Relaxed surfaces of Ba2BiV2PO11 (P21/c)

Miller indices refer to the conventional cell with roughly a = 12.5 Å, b = 7.8 Å, c = 11.1 Å, beta = 102.8°. A slab's termination, or an adsorbate's site, needn't be the most stable one. Unless it was free, the lattice is the bulk crystal's, which may come from another functional.

A (10-1) slab (16 Ba, 8 Bi, 88 O, 8 P and 16 V atoms), relaxed in r2SCAN:
136
Lattice="7.7257 0 0 0 14.4717 0 0 0 33.3749" pbc="T T F"
Bi 3.993 8.432 8.013
O 0.424 2.759 8.424
O 3.314 2.822 8.4
O 4.012 10.421 8.547
Ba 1.839 0.39 8.594
O 6.97 5.872 8.62
Ba 1.776 5.13 8.794
O 4.133 13.295 8.759
O 4.402 6.062 8.909
O 7.058 10.737 8.936
O 7.299 13.503 8.972
O 2.204 8.069 9.129
O 5.764 8.059 9.136
P 5.823 6.474 9.36
V 3.633 11.886 9.45
V 0.051 12.028 9.632
O 1.891 12.114 9.63
V 3.957 2.698 9.924
V 7.496 2.71 9.949
O 5.733 2.541 9.957
O 3.375 1.24 10.537
O 0.386 1.327 10.656
P 2.092 8.152 10.717
O 0.4 4.053 10.813
O 3.293 3.955 10.867
O 5.968 6.279 10.915
O 4.268 11.8 10.99
O 1.566 6.721 11.112
O 3.537 8.229 11.245
O 1.215 9.279 11.172
Ba 5.75 14.295 11.23
O 7.305 12.033 11.269
Ba 6.075 9.642 11.36
Bi 3.927 5.959 12.111
Bi 7.724 5.534 12.527
Ba 1.927 11.685 12.764
Ba 2.068 2.022 12.856
O 3.424 14.031 12.885
O 0.459 14.269 12.975
O 4.857 2.285 13.083
O 7.308 7.623 13.188
O 5.518 4.745 13.347
O 2.223 5.061 13.591
O 4.384 10.153 13.588
O 7.253 3.002 13.68
O 4.48 7.344 13.739
O 7.367 10.282 13.709
P 5.742 3.246 13.824
V 0.207 8.813 14.248
V 3.787 8.801 14.348
O 1.998 8.916 14.369
O 5.802 13.879 14.367
V 4.015 14.017 14.447
V 7.585 14.05 14.503
O 0.475 12.601 15.047
P 1.916 5.109 15.143
O 3.467 12.611 15.145
O 0.394 5.333 15.242
O 3.351 0.873 15.294
O 5.442 3.271 15.378
O 0.477 0.796 15.54
O 2.183 3.637 15.661
O 7.322 8.586 15.773
O 2.748 6.129 15.871
O 4.306 8.878 15.927
Ba 5.841 11.204 15.894
Ba 5.659 6.356 16.067
Bi 7.7 2.8 16.442
Bi 3.837 2.433 16.933
Ba 1.796 13.349 17.307
O 0.443 10.827 17.447
Ba 1.978 8.501 17.481
O 6.611 13.576 17.504
O 3.459 11.119 17.602
O 6.046 1.596 17.714
O 4.34 4.438 17.835
O 1.58 1.962 17.997
O 7.214 4.36 18.081
O 4.257 14.372 18.133
P 5.779 0.124 18.232
O 7.33 7.094 18.23
O 4.338 7.104 18.328
V 0.152 5.688 18.928
V 3.722 5.655 18.872
O 1.939 5.827 19.008
O 5.861 10.79 19.006
V 7.65 10.904 19.027
V 4.07 10.893 19.127
P 1.879 1.988 19.551
O 0.617 12.361 19.636
O 3.39 2.232 19.695
O 3.505 9.423 19.666
O 6.085 0.173 19.784
O 0.522 9.552 19.787
O 1.655 0.488 20.028
O 3.446 12.082 20.187
O 0.994 2.949 20.292
O 4.321 5.436 20.4
Ba 5.931 3.211 20.519
O 7.287 5.674 20.49
Ba 5.79 8.02 20.611
Bi 3.862 14.171 20.848
Bi 0.064 13.746 21.264
Ba 2.212 10.064 22.015
Ba 1.887 5.41 22.145
O 3.442 7.672 22.106
O 7.4 11.476 22.13
O 5.078 10.426 22.203
O 5.429 12.984 22.263
O 0.405 7.905 22.385
O 7.156 1.279 22.508
O 2.106 13.427 22.46
O 4.263 1.181 22.562
O 4.249 3.907 22.719
P 5.955 11.553 22.658
O 7.238 3.993 22.838
V 3.633 2.524 23.426
O 1.87 2.693 23.418
V 0.094 2.535 23.451
O 5.753 7.591 23.745
V 3.914 7.677 23.743
V 7.495 7.82 23.925
P 1.96 13.231 24.015
O 1.901 11.646 24.239
O 6.067 11.636 24.246
O 3.437 6.202 24.403
O 3.195 8.969 24.439
O 0.539 13.643 24.465
Ba 5.639 0.103 24.581
O 0.27 6.41 24.616
Ba 5.702 4.843 24.781
O 0.15 9.285 24.828
O 3.107 13.833 24.755
O 7.177 2.411 24.975
O 4.287 2.475 24.951
Bi 0.13 11.273 25.362

A (101) slab (16 Ba, 8 Bi, 88 O, 8 P and 16 V atoms), relaxed in r2SCAN with the first 70 atoms held:
136
Lattice="7.7257 0 0 0 18.1825 0 0 0 31.6016" pbc="T T F"
O 1.052 0.709 12.219
O 4.915 11.642 12.198
Ba 2.07 11.454 12.397
Bi 3.857 15.48 12.449
O 1.941 3.809 12.832
O 3.402 9.085 12.924
O 0.436 9.175 12.891
O 3.416 0.129 13.017
V 0.155 3.654 12.99
V 3.728 3.717 12.986
O 1.669 16.523 12.982
O 4.313 5.266 13.165
P 1.901 18.085 13.165
O 7.298 5.165 13.348
O 6.152 16.264 13.322
Ba 1.952 6.786 13.594
O 3.33 13.709 13.771
O 0.468 13.933 13.889
O 7.257 2.535 14.12
O 4.396 2.759 14.238
Ba 5.773 9.682 14.415
O 1.574 0.204 14.687
O 0.428 11.303 14.661
O 3.413 11.202 14.844
P 5.825 16.566 14.844
V 3.998 12.751 15.023
V 7.571 12.814 15.019
O 4.31 16.339 14.992
O 6.056 18.127 15.028
O 7.289 7.293 15.118
O 4.324 7.384 15.085
O 5.785 12.659 15.177
Bi 3.869 0.989 15.56
Ba 5.655 5.014 15.612
O 2.811 4.826 15.811
O 6.673 15.759 15.79
Bi 0.006 1.414 16.041
Ba 1.793 15.571 15.989
O 1.922 7.926 16.424
O 0.461 13.202 16.517
O 3.426 13.292 16.483
O 2.194 2.458 16.574
O 0.447 4.247 16.609
V 0.135 7.834 16.579
V 3.708 7.771 16.582
P 1.962 4.019 16.758
O 7.276 9.383 16.757
O 5.436 2.199 16.915
O 4.291 9.282 16.941
Ba 1.911 10.903 17.187
O 0.533 17.826 17.363
O 3.395 18.05 17.482
O 4.331 6.652 17.712
O 7.193 6.876 17.831
Ba 5.815 13.799 18.007
O 2.289 4.321 18.279
O 3.435 15.42 18.253
P 5.764 2.5 18.436
O 0.45 15.319 18.437
O 7.279 2.273 18.585
O 5.532 4.062 18.62
V 4.018 16.931 18.612
V 7.591 16.868 18.615
O 4.299 11.41 18.711
O 7.265 11.501 18.677
O 5.804 16.776 18.77
Bi 7.72 5.106 19.153
Ba 5.933 9.131 19.205
O 4.915 1.693 19.383
O 1.052 8.944 19.404
O 7.245 16.958 7.824
O 4.243 17.148 7.848
Ba 5.567 15.021 8.655
O 2.985 14.436 8.753
V 0.072 17.644 9.196
Bi 7.706 11.654 9.254
V 3.634 17.631 9.279
O 1.853 17.751 9.33
O 7.337 1.068 9.402
O 0.473 14.181 9.386
O 4.106 1.018 9.676
O 5.479 12.303 9.733
P 1.973 13.88 9.689
O 2.004 12.308 9.769
O 0.293 9.767 10.133
Ba 1.862 2.209 10.218
O 3.333 9.695 10.314
O 4.298 16.58 10.491
O 7.105 16.779 10.545
Ba 5.793 5.701 11.091
O 3.543 7.034 11.082
O 0.356 7.098 11.163
O 2.214 14.366 11.181
P 5.7 12.498 11.25
V 3.964 8.651 11.387
V 7.575 8.666 11.411
O 7.27 12.242 11.365
O 4.274 3.217 11.494
O 7.308 3.308 11.451
O 5.823 8.531 11.549
O 5.519 14.042 11.537
Ba 5.873 0.847 11.741
Bi 0.009 15.149 12
Bi 3.872 5.436 19.601
Ba 2.01 1.556 19.861
O 1.656 6.544 20.065
O 1.96 12.054 20.053
O 0.412 17.368 20.108
O 3.407 8.343 20.236
V 0.101 11.934 20.215
V 3.712 11.919 20.191
O 3.445 17.277 20.15
O 6.077 6.219 20.42
P 1.837 8.087 20.351
O 4.219 13.487 20.439
O 7.406 13.551 20.52
Ba 1.93 14.884 20.511
O 3.242 3.806 21.057
O 0.435 4.005 21.11
O 7.196 10.891 21.288
Ba 5.725 0.194 21.383
O 4.156 10.818 21.469
O 5.867 8.277 21.832
O 0.243 1.385 21.925
P 5.836 6.705 21.913
O 1.616 8.282 21.869
O 3.474 1.335 22.2
O 4.336 6.404 22.216
O 5.716 2.834 22.272
V 7.496 2.954 22.323
Bi 3.844 8.931 22.347
V 3.935 2.941 22.406
O 6.848 6.149 22.849
Ba 1.705 5.564 22.947
O 0.38 3.437 23.753
O 3.382 3.628 23.778
